Relaxed surfaces of Al2SiBeN4 (Pmn21)

Miller indices refer to the conventional cell with roughly a = 6.0 Å, b = 5.2 Å, c = 4.8 Å. A slab's termination, or an adsorbate's site, needn't be the most stable one. Unless it was free, the lattice is the bulk crystal's, which may come from another functional.

A (110) slab (12 Al, 6 Be, 24 N and 6 Si atoms), relaxed in r2SCAN:
48
Lattice="4.8234 0 0 0 7.9313 0 0 0 24.9781" pbc="T T F"
N 0.72 7.426 7.011
Be 2.298 7.21 7.228
N 2.967 5.692 7.353
Al 4.748 5.888 7.418
N 0.567 2.186 7.978
N 3.097 0.537 8.143
Al 2.35 2.197 8.078
Si 0.046 0.559 8.151
N 0.669 5.112 8.914
Si 2.421 5.103 8.864
Al 0.022 3.414 9.237
N 2.963 3.465 9.235
N 0.523 7.904 9.804
Al 2.424 7.884 9.854
N 3.031 6.153 10.136
Be 4.81 6.208 10.187
Be 2.389 2.848 10.919
N 0.623 2.894 10.935
Al 0.016 1.146 11.18
N 2.939 1.134 11.233
N 0.526 5.591 11.825
Al 2.419 5.636 11.811
N 3.067 3.922 12.133
Si 4.816 3.947 12.157
N 0.655 0.597 12.845
Si 2.405 0.572 12.821
Al 0.008 6.814 13.167
N 2.938 6.86 13.153
N 0.527 3.385 13.745
Al 2.428 3.373 13.798
N 3.035 1.625 14.043
Be 4.801 1.671 14.059
Be 2.398 6.243 14.791
N 0.619 6.297 14.842
Al 0.013 4.566 15.124
N 2.935 4.546 15.175
N 0.551 1.054 15.743
Al 2.434 1.105 15.741
Si 0.009 7.348 16.115
N 3.081 7.339 16.064
N 0.686 3.982 16.835
Si 2.458 3.96 16.827
Al 4.762 2.322 16.9
N 2.979 2.333 17
Al 2.336 6.562 17.56
N 0.555 6.758 17.625
Be 4.71 5.24 17.75
N 3.131 5.024 17.967

A (010) slab (8 Al, 4 Be, 16 N and 4 Si atoms), relaxed in r2SCAN:
32
Lattice="4.8234 0 0 0 5.999 0 0 0 22.7518" pbc="T T F"
N 3.13 2.999 7.041
N 3.097 0 7.079
Si 4.703 0 7.338
Be 4.649 2.999 7.308
N 0.57 1.471 7.841
Al 2.459 1.555 7.804
Al 2.459 4.443 7.804
N 0.57 4.528 7.841
Al 0.002 1.501 9.717
N 2.939 1.525 9.707
Al 0.002 4.498 9.717
N 2.939 4.474 9.707
Be 2.406 0 10.523
Si 2.421 2.999 10.508
N 0.624 0 10.605
N 0.668 2.999 10.55
N 3.035 2.999 12.147
Si 0.009 0 12.244
N 3.08 0 12.202
Be 4.818 2.999 12.229
N 0.528 1.475 13.044
Al 2.413 1.498 13.035
N 0.528 4.524 13.044
Al 2.413 4.501 13.035
Al 0.047 1.444 14.948
N 2.982 1.528 14.911
N 2.982 4.471 14.911
Al 0.047 4.555 14.948
Be 2.238 0 15.444
Si 2.291 2.999 15.414
N 0.719 0 15.711
N 0.686 2.999 15.672

A (100) slab (8 Al, 4 Be, 16 N and 4 Si atoms), relaxed in r2SCAN with the first 16 atoms held:
32
Lattice="4.8234 0 0 0 5.1882 0 0 0 24.4584" pbc="T T F"
N 0.53 1.675 10.04
Al 2.425 1.699 9.996
Al 0.013 3.489 10.003
N 2.942 3.513 9.959
N 3.071 0.816 11.499
Si 4.82 0.847 11.499
N 0.622 4.416 11.499
Be 2.397 4.363 11.499
N 0.53 1.675 12.959
Al 2.425 1.699 13.002
Al 0.013 3.489 12.996
N 2.942 3.513 13.039
N 3.034 0.772 14.499
Be 4.808 0.825 14.499
Si 2.408 4.341 14.499
N 0.659 4.372 14.499
N 0.538 1.628 6.969
Al 2.299 1.776 7.122
Al 4.756 3.291 7.145
N 2.967 3.472 7.078
Be 4.812 0.804 8.389
N 3.035 0.756 8.465
Si 2.409 4.328 8.478
N 0.657 4.358 8.46
N 0.56 1.689 16.046
N 2.961 3.517 15.958
Al 2.449 1.715 16.055
Al 0.034 3.471 16.057
Si 4.733 0.636 17.241
Be 2.326 4.529 17.245
N 3.114 0.763 17.476
N 0.736 4.421 17.477

A (210) slab (16 Al, 8 Be, 32 N and 8 Si atoms), relaxed in r2SCAN:
64
Lattice="4.8234 0 0 0 11.9857 0 0 0 22.7" pbc="T T F"
N 0.52 11.216 6.945
N 0.654 8.31 6.961
N 0.714 2.34 7.108
N 0.554 5.18 7.124
Al 2.269 11.266 7.143
Al 2.327 5.206 7.181
Si 2.245 8.282 7.29
Be 2.275 2.266 7.375
Be 4.768 9.772 7.354
N 2.986 6.828 7.701
N 3.06 9.691 7.737
Al 0.033 0.786 7.773
Si 0.044 3.692 7.835
N 3.095 3.696 7.834
Al 0.027 6.8 7.799
N 2.958 0.801 7.933
N 0.673 0.8 9.621
Si 2.412 0.769 9.636
N 0.528 3.714 9.583
Al 2.423 3.72 9.637
N 0.628 6.837 9.635
Al 2.456 9.744 9.647
Be 2.355 6.778 9.788
N 0.61 9.666 9.777
Be 0.008 2.209 10.428
N 3.054 2.167 10.422
Al 0.019 5.271 10.466
N 2.937 5.325 10.507
Si 0.026 8.234 10.48
N 3.088 8.188 10.456
Al 0.055 11.277 10.49
N 2.985 11.323 10.461
N 0.573 2.164 12.239
Al 2.467 2.21 12.21
N 0.676 5.299 12.244
Si 2.437 5.253 12.22
N 0.525 8.162 12.193
Al 2.43 8.216 12.234
N 0.643 11.32 12.278
Be 2.42 11.278 12.272
N 3.022 3.821 12.923
Be 4.767 6.709 12.912
Si 0 0.732 13.064
N 3.085 0.701 13.079
Al 0.044 3.743 13.053
N 3.04 6.65 13.065
Al 0.011 9.767 13.063
N 2.939 9.773 13.117
N 0.546 0.7 14.767
Al 2.444 0.715 14.927
Al 2.439 6.687 14.901
N 0.683 9.791 14.866
Si 2.456 9.795 14.865
N 0.648 3.796 14.963
N 0.575 6.659 14.999
Be 2.357 3.715 15.346
Be 4.686 11.221 15.325
Si 4.657 5.205 15.41
Al 4.739 8.281 15.519
Al 4.68 2.221 15.557
N 2.966 8.307 15.576
N 3.126 11.147 15.592
N 3.066 5.177 15.739
N 2.932 2.271 15.755

A (230) slab (28 Al, 14 Be, 56 N and 14 Si atoms), relaxed in r2SCAN:
112
Lattice="4.8234 0 0 0 20.774 0 0 0 24.4921" pbc="T T F"
N 3.098 18.639 6.945
N 0.571 20.249 7.013
N 2.963 3.092 7.096
N 0.72 4.858 7.112
Al 4.742 3.28 7.204
Si 4.71 18.743 7.244
Al 2.351 20.245 7.168
Be 2.298 4.611 7.282
Si 0.044 5.678 8.441
N 3.095 5.652 8.425
N 3.129 15.974 8.443
Al 2.448 17.586 8.39
N 0.557 17.697 8.384
Al 0.013 0.496 8.522
N 2.962 0.54 8.492
N 0.669 2.204 8.502
Si 2.42 2.22 8.46
N 0.568 7.296 8.59
N 2.97 10.8 8.604
N 0.731 12.59 8.597
Al 2.351 7.304 8.681
Al 4.75 11.011 8.713
Be 4.654 16.063 8.721
Be 2.314 12.341 8.782
Al 2.445 15.101 9.842
N 3.025 2.989 9.92
N 0.518 4.766 9.947
Si 0.032 13.411 9.911
N 3.101 13.358 9.929
N 0.551 15.098 9.935
Be 4.803 3.045 9.992
Al 2.422 4.75 9.99
N 0.675 9.979 10.048
Si 2.425 9.986 10.002
N 2.925 18.611 10.009
Al 4.819 18.621 10.034
Al 0.022 8.267 10.063
N 2.963 8.293 10.078
Be 2.387 20.314 10.068
N 0.613 20.39 10.058
N 3.061 0.402 11.44
N 3.039 10.772 11.439
N 0.544 12.575 11.422
Si 4.811 0.421 11.476
N 0.519 2.101 11.465
Al 2.415 2.148 11.464
Al 0.016 5.669 11.526
Be 4.816 10.827 11.508
Al 2.442 12.545 11.483
Al 0.008 15.985 11.508
N 2.939 16.04 11.497
N 0.659 17.749 11.504
Si 2.415 17.706 11.464
N 2.939 5.626 11.578
N 0.624 7.423 11.63
Be 2.39 7.403 11.582
N 3.036 18.541 12.862
Be 4.801 18.561 12.91
N 0.527 20.338 12.914
Al 0.004 3.042 13.028
N 2.931 3.089 13.027
Si 2.399 4.769 13.016
N 3.071 8.215 12.988
Si 0.003 8.258 13.028
N 0.527 9.923 12.995
Al 2.42 9.978 12.984
Al 0.03 13.419 13.009
Be 2.404 15.136 12.984
Al 2.427 20.295 12.966
N 0.65 4.788 13.052
N 2.956 13.389 13.07
N 0.628 15.192 13.053
N 3.024 5.574 14.434
Be 4.798 5.65 14.424
N 3.087 15.985 14.444
N 0.551 17.671 14.414
Al 2.434 17.697 14.429
Al 0.011 0.44 14.502
N 2.93 0.424 14.545
Be 2.391 2.145 14.5
Al 2.408 7.343 14.458
N 0.513 7.353 14.483
Si 0.013 15.978 14.49
N 0.613 2.201 14.572
Al 0.033 10.863 14.65
N 2.963 10.866 14.557
N 0.689 12.606 14.563
Si 2.444 12.553 14.581
Be 4.726 13.623 15.711
Be 2.242 9.901 15.771
Al 2.338 14.952 15.779
Al 4.763 18.66 15.811
N 3.142 13.374 15.896
N 0.559 15.164 15.888
N 2.979 18.668 15.902
Si 0.009 2.97 16.032
N 3.08 2.986 15.991
N 0.55 4.65 16
Al 2.425 4.693 15.97
N 0.717 9.99 16.049
N 2.969 8.267 16.108
Al 0.036 8.378 16.102
N 0.683 20.312 16.067
Si 2.456 20.286 16.052
Be 4.71 0.579 17.21
Si 2.299 7.221 17.248
Al 2.33 1.91 17.288
Al 4.763 5.719 17.324
N 3.132 0.332 17.38
N 0.552 2.098 17.396
N 2.983 5.715 17.479
N 0.686 7.325 17.547
